Relaxed structures from a DFT study of these cases:
- Cu vacancy in CuAl2 (I4/mcm)
- interstitial Al in CuAl2 (I4/mcm)
- interstitial Cu in CuAl2 (I4/mcm)
- Al on Cu's site in CuAl2 (I4/mcm)
- Cu on Al's site in CuAl2 (I4/mcm)
- Al vacancy in CuAl2 (I4/mcm)

They can include metastable forms and reference structures, such as a clean host or a free molecule. Learned potentials proposed many of the starting structures, and made any amorphous part.

A periodic cell (Al128Cu65), relaxed in r2SCAN:
193
Lattice="-12.0028 0 -9.6007 0 12.0028 -9.6007 12.0028 0 -9.6007" pbc="T T T"
Al -2.081 11.097 -26.323
Al 0.957 8.051 -24
Al -0.951 9.959 -24
Al -3.962 11.043 -23.999
Al 2.048 11.05 -23.998
Cu 0.005 6.006 -22.797
Cu -2.996 9.007 -22.797
Cu 3.001 9.004 -22.797
Cu -6.002 11.997 -22.809
Cu 5.997 12.001 -22.798
Al 0.956 3.967 -21.602
Al -2.04 5.05 -21.602
Al -3.952 6.962 -21.602
Al 2.041 6.964 -21.596
Al -0.95 8.052 -21.6
Al 5.046 8.051 -21.6
Al -5.035 9.958 -21.602
Al 0.959 9.961 -21.597
Al -2.038 11.043 -21.596
Al -8.035 11.059 -21.615
Al 3.958 11.05 -21.597
Cu -0.002 6.012 -20.4
Cu -2.991 9 -20.4
Cu 3.001 9.009 -20.401
Cu -5.997 11.997 -20.405
Al 0.96 2.08 -19.201
Al -0.96 3.976 -19.201
Al -3.952 5.05 -19.201
Al 2.032 5.046 -19.201
Al -2.042 6.96 -19.201
Al 3.937 6.965 -19.201
Al -5.026 8.042 -19.201
Al 6.929 8.035 -19.201
Al 0.958 8.053 -19.201
Al -6.922 9.962 -19.201
Al -0.949 9.96 -19.201
Al 5.045 9.963 -19.201
Al -3.956 11.035 -19.201
Al -9.948 11.057 -19.201
Al 2.054 11.056 -19.201
Al 8.042 11.055 -19.201
Cu 0.032 0.063 -17.979
Cu -3.003 3.013 -17.998
Cu 2.995 3.005 -17.998
Cu -5.989 5.999 -17.998
Cu -0.002 6.012 -18.003
Cu 5.951 5.993 -17.992
Cu -8.939 9.034 -17.979
Cu -2.991 9 -18.003
Cu 3.001 9.009 -18.002
Cu 9.016 8.965 -18.003
Cu -5.997 11.997 -17.998
Al -3.972 0.98 -16.791
Al 2.057 0.967 -16.788
Al 5.029 2.028 -16.796
Al -0.959 2.068 -16.783
Al -5.046 3.956 -16.8
Al 0.956 3.967 -16.801
Al -8.022 5.03 -16.791
Al 3.937 5.041 -16.79
Al -2.04 5.05 -16.801
Al 8.019 6.945 -16.774
Al -3.952 6.962 -16.801
Al 2.041 6.964 -16.806
Al -6.934 8.043 -16.783
Al -0.95 8.052 -16.803
Al 5.046 8.051 -16.803
Al -11.017 9.988 -16.812
Al -5.035 9.958 -16.801
Al 0.959 9.961 -16.806
Al 6.969 9.954 -16.805
Al -2.038 11.043 -16.806
Al -8.035 11.059 -16.788
Al 3.958 11.05 -16.806
Al 6.921 3.921 -16.747
Al -9.908 6.921 -16.722
Al 11.054 8.053 -16.705
Cu 0.006 0.014 -15.588
Cu -3.004 3.013 -15.597
Cu 2.995 3 -15.594
Cu -5.989 5.998 -15.597
Cu 0.005 6.006 -15.606
Cu 5.994 5.997 -15.599
Cu -8.989 9.008 -15.588
Cu -2.996 9.007 -15.606
Cu 3.001 9.004 -15.606
Cu 8.999 8.999 -15.597
Cu -6.002 11.997 -15.594
Cu 5.997 12.001 -15.605
Al -2.046 0.96 -14.397
Al 3.957 0.956 -14.393
Al -5.047 2.039 -14.408
Al 6.955 2.039 -14.395
Al 0.957 2.05 -14.389
Al -6.963 3.955 -14.408
Al -0.953 3.957 -14.409
Al 5.04 3.955 -14.395
Al -9.962 5.04 -14.398
Al 2.041 5.04 -14.404
Al -3.951 5.051 -14.404
Al 8.051 5.051 -14.398
Al -8.042 6.956 -14.397
Al -2.05 6.952 -14.425
Al 3.961 6.956 -14.405
Al 9.953 6.952 -14.377
Al -5.045 8.049 -14.409
Al 6.958 8.049 -14.394
Al 0.957 8.051 -14.403
Al -6.952 9.959 -14.389
Al -0.951 9.959 -14.403
Al 5.051 9.959 -14.414
Al -3.962 11.043 -14.404
Al 2.048 11.05 -14.405
Cu 0.002 0 -13.196
Cu -9.007 3 -13.208
Cu -3.005 2.994 -13.203
Cu 2.998 2.996 -13.197
Cu 8.999 3.013 -13.205
Cu -6.008 5.997 -13.203
Cu -0.003 5.998 -13.206
Cu 6.014 5.998 -13.205
Cu -3.004 8.999 -13.206
Cu 3.014 9.008 -13.215
Al -5.081 3.921 -12.055
Al 2.095 6.921 -12.08
Al -0.949 8.053 -12.097
Al -2.081 11.097 -12.08
Al -3.961 0.936 -12.012
Al -9.946 0.967 -12.014
Al 2.048 0.958 -11.996
Al 8.031 0.98 -12.011
Al -6.974 2.028 -12.007
Al -0.951 2.045 -11.999
Al 5.043 2.042 -11.999
Al 11.044 2.068 -12.019
Al 0.952 3.968 -11.997
Al 6.957 3.956 -12.003
Al -8.066 5.041 -12.012
Al -2.057 5.019 -12.028
Al 3.981 5.03 -12.011
Al -3.983 6.945 -12.028
Al 5.069 8.043 -12.019
Al -5.034 9.954 -11.997
Al 0.986 9.988 -11.99
Cu 0.007 0.001 -10.8
Cu 6.011 0 -10.8
Cu -9.008 3.005 -10.805
Cu -3.009 2.951 -10.811
Cu 3.001 3.01 -10.8
Cu 9 3.013 -10.804
Cu -6.051 5.993 -10.811
Cu -0.037 6.016 -10.799
Cu 6.014 5.999 -10.804
Cu -2.986 8.965 -10.799
Cu 3.064 9.034 -10.824
Al -2.037 0.937 -9.601
Al -8.045 0.957 -9.601
Al 3.963 0.962 -9.601
Al 9.961 1.018 -9.601
Al -5.064 2.012 -9.601
Al 0.961 2.044 -9.601
Al 6.958 2.05 -9.601
Al -6.99 3.938 -9.601
Al -0.967 3.929 -9.601
Al 5.051 3.957 -9.601
Al -4.249 4.753 -9.601
Al 2.053 5.041 -9.601
Al -2.46 6.542 -9.601
Al 4.019 6.96 -9.601
Al 1.389 7.805 -9.601
Cu -0.865 8.137 -9.601
Al -1.197 10.391 -9.601
Cu 0.007 0.001 -8.401
Cu 6.011 0 -8.402
Cu -3.009 2.951 -8.391
Cu 3.001 3.01 -8.402
Cu -0.037 6.016 -8.403
Al -3.961 0.936 -7.189
Al 2.048 0.958 -7.205
Al -0.951 2.045 -7.202
Al 5.043 2.042 -7.203
Al 0.952 3.968 -7.205
Al -2.057 5.019 -7.174
Cu 0.002 0 -6.006
Cu -3.005 2.994 -5.998
Cu 2.998 2.996 -6.004
Cu -0.003 5.998 -5.996
Al -2.046 0.96 -4.805
Al 3.957 0.956 -4.809
Al 0.957 2.05 -4.813
Al -0.953 3.957 -4.793
Cu 0.006 0.014 -3.614
Cu 0.032 0.063 -1.223

A periodic cell (Al129Cu64), relaxed in r2SCAN:
193
Lattice="-12.0028 0 -9.6007 0 12.0028 -9.6007 12.0028 0 -9.6007" pbc="T T T"
Al -2.093 11.104 -26.255
Al 0.958 8.053 -23.965
Al -0.949 9.96 -23.965
Al -3.968 11.046 -23.987
Al 2.04 11.042 -24.003
Cu 0.008 6.001 -22.784
Cu -3.001 9.01 -22.784
Cu 3.004 9.004 -22.791
Cu -6.006 11.999 -22.802
Al 0.956 3.962 -21.596
Al -2.039 5.051 -21.601
Al -3.951 6.963 -21.601
Al 2.047 6.961 -21.588
Al -0.95 8.052 -21.587
Al 5.051 8.054 -21.598
Al -5.04 9.958 -21.596
Al 0.963 9.965 -21.591
Al -2.041 11.049 -21.588
Al 3.957 11.048 -21.599
Al -8.039 11.056 -21.611
Cu 0.001 6.01 -20.395
Cu -2.992 9.003 -20.395
Cu 3.006 9.01 -20.398
Cu -5.999 11.999 -20.403
Al 0.959 2.081 -19.201
Al -0.963 3.978 -19.201
Al 2.038 5.045 -19.201
Al -3.949 5.053 -19.201
Al -2.042 6.96 -19.201
Al 3.943 6.965 -19.201
Al -5.025 8.039 -19.201
Al 6.948 8.041 -19.201
Al 0.962 8.053 -19.201
Al -6.921 9.961 -19.201
Al -0.949 9.964 -19.201
Al 5.052 9.961 -19.201
Al 10.554 10.63 -19.201
Al -9.965 11.04 -19.201
Al -3.958 11.04 -19.201
Al 2.056 11.058 -19.201
Al 7.967 11.069 -19.201
Cu 0.025 0.069 -17.975
Cu -3.016 3.03 -17.989
Cu 2.997 3.003 -18
Cu -5.972 5.986 -17.989
Cu 0.001 6.01 -18.008
Cu 5.962 6.001 -17.995
Cu -8.933 9.027 -17.975
Cu -2.992 9.003 -18.008
Cu 3.006 9.01 -18.005
Cu 9.056 8.961 -17.996
Cu -5.999 11.999 -18
Al -3.982 0.987 -16.778
Al 2.054 0.963 -16.792
Al -0.963 2.072 -16.769
Al 6.925 3.924 -16.76
Al -5.05 3.953 -16.789
Al 0.956 3.962 -16.807
Al -8.015 5.02 -16.778
Al 3.942 5.04 -16.798
Al -2.039 5.051 -16.802
Al 8.024 6.948 -16.773
Al -3.951 6.963 -16.802
Al 2.047 6.961 -16.815
Al -6.93 8.039 -16.769
Al -0.95 8.052 -16.816
Al 5.051 8.054 -16.805
Al -11.045 9.96 -16.821
Al -5.04 9.958 -16.807
Al 0.963 9.965 -16.812
Al 6.966 9.959 -16.793
Al -2.041 11.049 -16.815
Al 3.957 11.048 -16.804
Al -8.039 11.056 -16.792
Al -9.901 6.909 -16.654
Al 11.048 8.047 -16.568
Cu 0.007 0.007 -15.585
Cu -3.007 3.015 -15.588
Cu 2.997 2.996 -15.601
Cu -5.987 5.995 -15.588
Cu 0.008 6.001 -15.619
Cu 5.994 5.996 -15.605
Cu -8.996 9.009 -15.585
Cu -3.001 9.01 -15.619
Cu 3.004 9.004 -15.612
Cu 8.984 8.997 -15.58
Cu -6.006 11.999 -15.601
Al -2.069 6.933 -14.468
Al 3.95 0.95 -14.401
Al -2.045 0.963 -14.385
Al -5.05 2.039 -14.399
Al 0.957 2.047 -14.391
Al 6.953 2.039 -14.403
Al -6.963 3.952 -14.399
Al -0.955 3.952 -14.412
Al 5.039 3.952 -14.403
Al -9.959 5.034 -14.386
Al -3.96 5.042 -14.396
Al 2.044 5.034 -14.416
Al 8.043 5.042 -14.407
Al -8.039 6.957 -14.385
Al 3.964 6.957 -14.417
Al -5.05 8.047 -14.412
Al 6.953 8.047 -14.39
Al 0.958 8.053 -14.438
Al -6.955 9.959 -14.391
Al -0.949 9.96 -14.438
Al 5.047 9.959 -14.411
Al -3.968 11.046 -14.416
Al 2.04 11.042 -14.4
Al 9.934 6.933 -14.334
Cu 0.002 0.003 -13.19
Cu 5.989 -0.001 -13.208
Cu -9.006 2.996 -13.201
Cu -3.006 2.994 -13.197
Cu 3 2.988 -13.208
Cu 8.996 3.015 -13.214
Cu -6.009 5.996 -13.197
Cu -0.005 5.984 -13.222
Cu 6.016 5.995 -13.214
Cu -3.018 8.997 -13.222
Cu 3.007 9.009 -13.218
Al -0.955 8.047 -12.234
Al 2.102 6.909 -12.148
Al -2.093 11.104 -12.148
Al -3.962 0.941 -12.005
Al -9.949 0.963 -12.01
Al 2.046 0.956 -11.998
Al 8.02 0.987 -12.025
Al -6.974 2.028 -12
Al 5.041 2.04 -12.01
Al -0.948 2.051 -11.997
Al -5.078 3.924 -12.042
Al 0.957 3.965 -12.009
Al 6.953 3.953 -12.013
Al -8.061 5.04 -12.005
Al -2.054 5.023 -12.029
Al 3.988 5.02 -12.025
Al -3.979 6.948 -12.029
Al 5.072 8.039 -12.033
Al -5.037 9.959 -12.009
Al 0.958 9.96 -11.981
Cu 0.008 0.006 -10.797
Cu 5.999 0.007 -10.808
Cu -9.006 3.003 -10.802
Cu -3.001 2.961 -10.808
Cu 3.007 2.998 -10.808
Cu 8.987 3.03 -10.814
Cu -6.041 6.001 -10.808
Cu 6.031 5.986 -10.814
Cu -0.041 6.055 -10.806
Cu -2.947 8.961 -10.806
Cu 3.07 9.027 -10.827
Al -8.053 0.949 -9.601
Al -2.037 0.942 -9.601
Al 3.961 0.96 -9.601
Al 9.949 1.118 -9.601
Al -5.06 2.018 -9.601
Al 0.959 2.051 -9.601
Al 6.953 2.052 -9.601
Al -6.984 3.942 -9.601
Al -0.961 3.948 -9.601
Al 5.053 3.953 -9.601
Al -4.225 4.777 -9.601
Al 2.067 4.966 -9.601
Al -2.433 6.569 -9.601
Al 4.118 6.948 -9.601
Al 1.628 7.553 -9.601
Al -0.68 8.322 -9.601
Cu 0.008 0.006 -8.404
Cu 5.999 0.007 -8.394
Cu -3.001 2.961 -8.394
Cu 3.007 2.998 -8.394
Cu -0.041 6.055 -8.395
Al -3.962 0.941 -7.197
Al 2.046 0.956 -7.203
Al -6.974 2.028 -7.202
Al 5.041 2.04 -7.192
Al -0.948 2.051 -7.205
Al 0.957 3.965 -7.192
Al -2.054 5.023 -7.172
Cu 0.002 0.003 -6.011
Cu 5.989 -0.001 -5.994
Cu -3.006 2.994 -6.004
Cu 3 2.988 -5.994
Cu -0.005 5.984 -5.979
Al 3.95 0.95 -4.8
Al -2.045 0.963 -4.816
Al 0.957 2.047 -4.81
Al -0.955 3.952 -4.789
Cu 0.007 0.007 -3.617
Al -0.963 2.072 -2.432
Cu 0.025 0.069 -1.226

A periodic cell (Al129Cu64), relaxed in r2SCAN:
193
Lattice="-12.0028 0 -9.6007 0 12.0028 -9.6007 12.0028 0 -9.6007" pbc="T T T"
Al 0.946 9.956 -26.395
Al -2.046 11.057 -26.403
Al -0.919 9.938 -24.064
Al -3.939 11.072 -24.056
Al 0.966 8.039 -24.002
Al 2.064 11.047 -24.014
Cu -0.003 6.015 -22.797
Cu -3.037 9.014 -22.795
Cu 3.006 9.002 -22.8
Cu -6.011 11.973 -22.785
Cu 6.007 11.999 -22.806
Al -5.44 9.385 -21.697
Al 0.953 3.965 -21.602
Al -2.029 5.032 -21.6
Al 2.045 6.96 -21.599
Al -0.952 8.053 -21.599
Al 5.045 8.052 -21.6
Al 0.999 9.967 -21.601
Al 6.955 9.961 -21.601
Al -1.674 10.877 -21.606
Al 3.972 11.044 -21.603
Cu -3.95 11.074 -21.519
Cu -0.002 6.014 -20.402
Cu -3.037 9.001 -20.393
Cu 3.007 9.003 -20.4
Al -5.962 11.899 -20.403
Cu 6.008 12 -20.404
Al 0.955 2.047 -19.208
Al -0.952 3.957 -19.21
Al -3.958 5.04 -19.204
Al 2.04 5.053 -19.203
Al -2.048 6.958 -19.203
Al 3.956 6.961 -19.202
Al -5.038 7.991 -19.167
Al 0.973 8.036 -19.195
Al 6.957 8.052 -19.199
Al -7.025 9.812 -19.154
Al 5.046 9.965 -19.202
Al -9.971 11.033 -19.201
Al 2.066 11.045 -19.187
Al 8.048 11.053 -19.203
Al -0.911 9.933 -19.136
Al -3.802 11.062 -19.017
Cu -0.002 0.001 -18.008
Cu -3 3 -18.015
Cu 2.989 3.017 -17.999
Cu -6.008 5.983 -17.994
Cu -0.004 5.998 -18.007
Cu 5.996 6.014 -17.999
Cu -9.043 8.982 -17.984
Cu -2.994 8.973 -17.98
Cu 3.01 9 -18.002
Cu 9.002 9.01 -18.003
Cu -5.996 11.987 -18.036
Al -3.952 0.959 -16.802
Al 2.053 0.955 -16.811
Al -0.956 2.047 -16.816
Al -5.052 3.953 -16.807
Al 0.952 3.957 -16.809
Al 6.957 3.96 -16.794
Al 3.954 5.043 -16.804
Al -2.043 5.052 -16.822
Al -3.959 6.947 -16.779
Al 2.035 6.955 -16.814
Al 8.051 6.959 -16.817
Al -6.963 8.042 -16.785
Al -0.955 8.039 -16.793
Al 11.036 8.041 -16.799
Al 5.053 8.055 -16.811
Al -5.058 9.939 -16.783
Al 0.961 9.956 -16.801
Al 6.958 9.962 -16.811
Al -8.046 11.041 -16.806
Al -2.03 11.045 -16.773
Al 3.958 11.048 -16.806
Cu 0.018 0.009 -15.619
Cu -2.995 3.025 -15.629
Cu 3.001 2.995 -15.608
Cu -6.013 6.007 -15.599
Cu -0.008 5.999 -15.613
Cu 5.997 5.991 -15.605
Cu -9.002 8.998 -15.595
Cu -2.999 9.002 -15.586
Cu 2.992 8.992 -15.61
Cu 9.001 9.008 -15.602
Cu 6.001 11.998 -15.598
Al -5.071 2.092 -14.472
Al 3.913 6.908 -14.47
Al 6.958 8.004 -14.466
Al -2.009 1 -14.42
Al 3.969 0.954 -14.41
Al 6.96 2.036 -14.402
Al 0.971 2.053 -14.416
Al 5.041 3.932 -14.413
Al -6.969 3.973 -14.406
Al -0.935 3.968 -14.427
Al -9.965 5.045 -14.397
Al 2.021 5.021 -14.408
Al 8.048 5.044 -14.398
Al -3.963 5.076 -14.427
Al -8.051 6.958 -14.394
Al -2.045 6.969 -14.398
Al 9.953 6.971 -14.394
Al 0.924 8.034 -14.422
Al -5.049 8.053 -14.395
Al 5.018 9.932 -14.436
Al -6.96 9.964 -14.405
Al -0.963 9.96 -14.385
Al -3.958 11.049 -14.403
Al 2.04 11.042 -14.402
Cu 0.055 0.033 -13.226
Cu -9.004 3.003 -13.202
Cu 3.004 2.989 -13.205
Cu 9.004 3 -13.2
Cu -2.954 3.09 -13.242
Cu -6.005 6.015 -13.201
Cu -0.011 6.001 -13.207
Cu 5.986 5.952 -13.21
Cu -3.009 9.012 -13.194
Cu 2.928 8.963 -13.222
Al 2.075 0.958 -12.001
Al 8.046 0.957 -12.004
Al -4.045 1.349 -12.049
Al 5.044 2.03 -12.003
Al -6.956 2.114 -12.024
Al -0.94 2.057 -12.011
Al 6.962 3.935 -12.002
Al -5.019 4.018 -12.007
Al 0.957 3.957 -12.001
Al 3.935 4.997 -12.001
Al -8.047 5.054 -12.001
Al -2.041 5.092 -12.005
Al 1.99 6.917 -12.002
Al 8.053 6.897 -12.002
Al -3.966 6.979 -11.998
Al 4.684 7.709 -11.987
Al -0.978 8.039 -11.996
Al 0.919 9.96 -12.004
Al 3.847 10.975 -12.038
Al -2.048 11.053 -11.998
Cu 0.058 0.03 -10.779
Cu -9 3.009 -10.803
Cu 3.003 2.991 -10.796
Cu 9.006 2.999 -10.804
Cu -2.952 3.079 -10.782
Cu 5.986 5.945 -10.789
Cu -6.006 6.013 -10.799
Cu -0.014 6 -10.793
Cu -3.01 9.012 -10.798
Cu 2.908 8.964 -10.786
Al -8.113 0.982 -9.567
Al -1.968 1.037 -9.592
Al 3.968 0.955 -9.599
Al 9.958 0.956 -9.609
Al 6.963 2.037 -9.607
Al 0.972 2.052 -9.585
Al 5.038 3.93 -9.586
Al -6.977 3.983 -9.592
Al -0.933 3.969 -9.581
Al 2.017 5.018 -9.591
Al -3.963 5.071 -9.584
Al -2.048 6.97 -9.596
Al 0.909 8.033 -9.579
Al -0.97 9.968 -9.603
Al -5.04 2.159 -9.534
Al 3.909 6.904 -9.523
Cu 0.025 0.006 -8.38
Cu 6.006 0.003 -8.402
Cu -2.979 3.03 -8.377
Cu 3 2.991 -8.391
Cu -0.011 5.998 -8.386
Al -3.948 0.96 -7.202
Al 2.055 0.955 -7.185
Al -6.957 2.039 -7.208
Al 5.039 2.035 -7.198
Al -0.944 2.05 -7.18
Al 0.957 3.958 -7.187
Al 3.952 5.032 -7.19
Al -2.045 5.057 -7.18
Al 2.031 6.946 -7.181
Cu -5.997 0 -6.012
Cu 0.003 -0.001 -5.99
Cu -2.997 3 -5.99
Cu 2.995 2.996 -5.994
Cu -0.007 5.999 -5.99
Al 3.959 0.948 -4.792
Al -2.047 0.954 -4.791
Al 0.953 2.048 -4.794
Al -0.953 3.959 -4.791
Cu -0.005 0.006 -3.598
Al 2.04 0.963 -2.401
Al -0.951 2.051 -2.401
Cu -0.001 0.005 -1.201

A periodic cell (Al128Cu63), relaxed in r2SCAN:
191
Lattice="-12.0028 0 -9.6007 0 12.0028 -9.6007 12.0028 0 -9.6007" pbc="T T T"
Al 0.956 8.049 -24.003
Al -0.955 9.962 -24.008
Al -3.954 11.047 -24.003
Al 2.041 11.048 -24.008
Cu 0 6.004 -22.803
Cu -2.999 9.001 -22.801
Cu 3.001 9.004 -22.801
Al 2.044 6.956 -21.603
Al -0.955 8.042 -21.6
Al -5.047 9.959 -21.603
Al 0.956 9.959 -21.602
Al -2.044 11.047 -21.602
Al 3.96 11.047 -21.6
Cu 0 5.988 -20.402
Cu -3.002 9.001 -20.402
Cu 3.002 9.001 -20.402
Al 0.945 1.992 -19.22
Al -0.952 3.945 -19.194
Al -3.955 5.041 -19.2
Al 2.038 5.033 -19.205
Al -2.044 6.956 -19.2
Al 3.953 6.952 -19.202
Al -5.051 8.049 -19.203
Al 0.955 8.042 -19.204
Al 6.962 8.048 -19.2
Al -6.97 9.965 -19.205
Al -0.956 9.959 -19.201
Al 5.047 9.959 -19.2
Al -3.96 11.047 -19.204
Al 2.044 11.047 -19.201
Al -10.01 11.058 -19.22
Al 8.058 11.051 -19.194
Cu 0 0 -18.072
Cu -3 2.997 -18.001
Cu 2.997 3 -18.001
Cu -6.001 6.001 -18.001
Cu 0 6.004 -18
Cu 6.001 6.001 -18.001
Cu -9.002 9.006 -18.001
Cu -3.001 9.004 -18.002
Cu 2.999 9.001 -18.002
Cu 9.006 9.002 -18.001
Al 2.028 0.955 -16.821
Al -0.955 2.028 -16.821
Al 5.047 2.049 -16.799
Al 0.946 3.946 -16.808
Al -5.044 3.954 -16.803
Al -2.049 5.047 -16.799
Al 3.954 5.044 -16.803
Al -9.954 6.956 -16.799
Al -3.96 6.963 -16.801
Al 2.042 6.96 -16.798
Al 8.048 6.959 -16.803
Al -6.959 8.048 -16.803
Al -0.956 8.049 -16.8
Al 5.04 8.043 -16.801
Al -11.048 9.975 -16.821
Al -5.042 9.961 -16.798
Al 0.955 9.962 -16.795
Al 6.956 9.954 -16.799
Al -2.041 11.048 -16.795
Al 3.954 11.047 -16.8
Al 9.975 11.048 -16.821
Al -8.057 11.056 -16.808
Cu 0 0 -15.616
Cu -3 2.998 -15.602
Cu 2.998 3 -15.602
Cu -6.001 6.001 -15.601
Cu -0.001 6.001 -15.601
Cu 6.001 6.001 -15.601
Cu -9.003 9.005 -15.602
Cu -3 9.005 -15.6
Cu 2.998 9.003 -15.6
Cu 9.005 9.003 -15.602
Al -2.041 0.955 -14.407
Al 3.954 0.956 -14.403
Al -5.042 2.042 -14.404
Al 0.955 2.041 -14.407
Al 6.956 2.049 -14.404
Al -6.959 3.954 -14.4
Al -0.956 3.954 -14.403
Al 5.04 3.96 -14.401
Al -9.954 5.047 -14.404
Al -3.96 5.04 -14.401
Al 2.042 5.042 -14.404
Al 8.048 5.044 -14.4
Al -8.043 6.963 -14.401
Al -2.049 6.956 -14.404
Al 3.954 6.959 -14.4
Al 9.961 6.96 -14.404
Al -5.044 8.048 -14.4
Al 6.963 8.043 -14.401
Al 0.946 8.057 -14.394
Al -6.96 9.961 -14.404
Al -0.955 9.975 -14.382
Al 5.047 9.954 -14.404
Al 2.028 11.048 -14.382
Al -3.946 11.056 -14.394
Cu -5.999 0 -13.203
Cu 0 0 -13.205
Cu 5.999 0 -13.203
Cu -9.002 2.997 -13.202
Cu -3.001 2.999 -13.201
Cu 2.999 3.001 -13.201
Cu 9.006 3 -13.202
Cu -6.001 6.001 -13.202
Cu 0 5.999 -13.203
Cu 6.001 6.001 -13.202
Cu -3 9.006 -13.202
Cu 2.997 9.002 -13.202
Al -3.96 0.955 -11.999
Al 2.044 0.956 -12.001
Al 8.058 0.952 -12.008
Al -6.97 2.038 -11.998
Al -0.956 2.044 -12.001
Al 5.047 2.044 -12.002
Al -11.051 3.945 -12.008
Al -5.051 3.953 -12
Al 0.955 3.96 -11.999
Al 6.962 3.955 -12.002
Al -8.048 5.041 -12.002
Al -2.044 5.047 -12.002
Al 9.965 5.033 -11.998
Al 3.953 5.051 -12
Al -3.955 6.962 -12.002
Al 2.038 6.97 -11.998
Al 8.049 6.952 -12
Al -6.952 8.049 -12
Al 5.041 8.048 -12.002
Al -0.952 8.058 -12.008
Al -5.033 9.965 -11.998
Al 0.945 10.01 -11.982
Al -1.992 11.058 -11.982
Al 3.945 11.051 -12.008
Cu -6.015 0 -10.801
Cu 0 0 -10.801
Cu 6.015 0 -10.801
Cu -9.014 2.989 -10.801
Cu -3.002 3.002 -10.801
Cu 3.002 3.002 -10.801
Cu 9.014 2.989 -10.801
Cu -6.001 6.001 -10.801
Cu 0 6.015 -10.801
Cu 6.001 6.001 -10.801
Cu -2.989 9.014 -10.801
Cu 2.989 9.014 -10.801
Al 10.01 0.945 -9.619
Al -8.058 0.952 -9.593
Al -2.044 0.956 -9.6
Al 3.96 0.955 -9.603
Al -5.047 2.044 -9.599
Al 0.956 2.044 -9.6
Al 6.97 2.038 -9.604
Al -6.962 3.955 -9.599
Al -0.955 3.96 -9.603
Al 5.051 3.953 -9.602
Al 2.044 5.047 -9.599
Al -3.953 5.051 -9.602
Al -2.038 6.97 -9.604
Al 3.955 6.962 -9.599
Al 0.952 8.058 -9.593
Al -0.945 10.01 -9.619
Cu -5.999 0 -8.399
Cu 0 0 -8.396
Cu 5.999 0 -8.399
Cu -2.999 3.001 -8.401
Cu 3.001 2.999 -8.401
Cu 0 5.999 -8.399
Al 8.057 0.946 -7.207
Al -3.954 0.956 -7.199
Al 2.041 0.955 -7.195
Al -0.955 2.041 -7.195
Al 5.042 2.042 -7.197
Al -5.04 3.96 -7.2
Al 0.956 3.954 -7.199
Al -2.042 5.042 -7.197
Al 3.96 5.04 -7.2
Al -0.946 8.057 -7.207
Cu -6.001 0.001 -6
Cu 0 0 -5.986
Cu 6.001 -0.001 -6
Cu -2.998 3 -5.999
Cu 3 2.998 -5.999
Cu 0.001 6.001 -6
Al 3.946 0.946 -4.793
Al -2.028 0.955 -4.781
Al 0.955 2.028 -4.781
Al -0.946 3.946 -4.793
Cu 0 0 -3.53
Al 1.992 0.945 -2.382
Al -0.945 1.992 -2.382
